Crystal record: Co2ScN2I (I-4m2)

This crystal was derived from Cu2AlN2I (I-4m2; itself a randomly generated crystal) by replacing Al by Sc, then replacing Cu by Co.

The geometry is from PBE (Quantum ESPRESSO, 45 Ry cutoff) under symmetry constraints. Values from the machine-learned potential MACE-MPA-0 follow a separate relaxation.

Computing times, on virtual CPUs of a shared server
Method | k-points | One run
PBE (Quantum ESPRESSO) | 9×9×9 | 2 min on 6 CPUs
MACE-MPA-0 | n/a | under 1 s on 1 CPU
One run is the wall time to compute the 6-atom cell from scratch, at fixed geometry with those k-points, plus any analysis of its bands, orbitals and charges, which differs between methods.

A machine-learned potential finds that this structure, once disturbed, distorts and gains at least 63 meV per atom. The density of states is a broadened average over interpolated bands, and can be 20% or more from the value at the Fermi level itself. The formation energy's elemental references include the I2 molecule. The spins were started parallel, and another order may lie lower.

The crystal is tetragonal (I-4m2). Its primitive cell in fractional coordinates:
a, b, c = 3.972, 3.972, 5.942 Å; α, β, γ = 109.53°, 70.47°, 90°
N 0.684 0.316 0.632
N 0.316 0.684 0.368
Sc 0.75 0.75 0.5
Co 0.5 0.5 0
Co 0.25 0.25 0.5
I 0 0 0

Property | Method and value
Formation energy (eV/atom) | PBE gives −0.226, MACE-MPA-0 gives −0.281
Spin moment per atom (μB) | PBE gives 0.50
Volume per atom (Å³) | PBE gives 13.77, MACE-MPA-0 gives 13.84
Density of states at E_F (states/eV per atom) | PBE gives 1.00

It has no band gap in PBE, and the states at the Fermi level are mainly Co d. In VASP, PBE gives a density of states at E_F of 0.86 states/eV per atom. Local-orbital PBE in the program CP2K has no result, as it didn't converge within the allowed steps.

At 0 K, MACE-MPA-0 finds almost no stiffness against one strain.